Relaxed crystal structures

Ti4Zn3Ga (Pmmm), no spin, relaxed in r2SCAN:
{"group": "Pmmm", "cell": {"a": 3.788, "b": 4.014, "c": 8.027}, "sites": [["Ti", "1a", 0, 0, 0], ["Ti", "1c", 0, 0, 0.5], ["Ti", "2r", 0, 0.5, 0.2505], ["Zn", "1f", 0.5, 0.5, 0], ["Zn", "2s", 0.5, 0, 0.2463], ["Ga", "1h", 0.5, 0.5, 0.5]]}

Ti3CrCo2 (Cmmm), no spin, relaxed in r2SCAN:
{"group": "Cmmm", "cell": {"a": 4.173, "b": 12.526, "c": 2.996}, "sites": [["Ti", "2a", 0, 0, 0], ["Ti", "4i", 0, 0.3354, 0], ["Cr", "2c", 0.5, 0, 0.5], ["Co", "4j", 0, 0.1697, 0.5]]}

Ti3CrCo2 (P-3m1), relaxed in r2SCAN:
{"group": "P-3m1", "cell": {"a": 4.257, "c": 5.142}, "sites": [["Cr", "1a", 0, 0, 0], ["Co", "2d", "1/3", "2/3", 0.3306], ["Ti", "1b", 0, 0, 0.5], ["Ti", "2d", "1/3", "2/3", 0.8346]]}
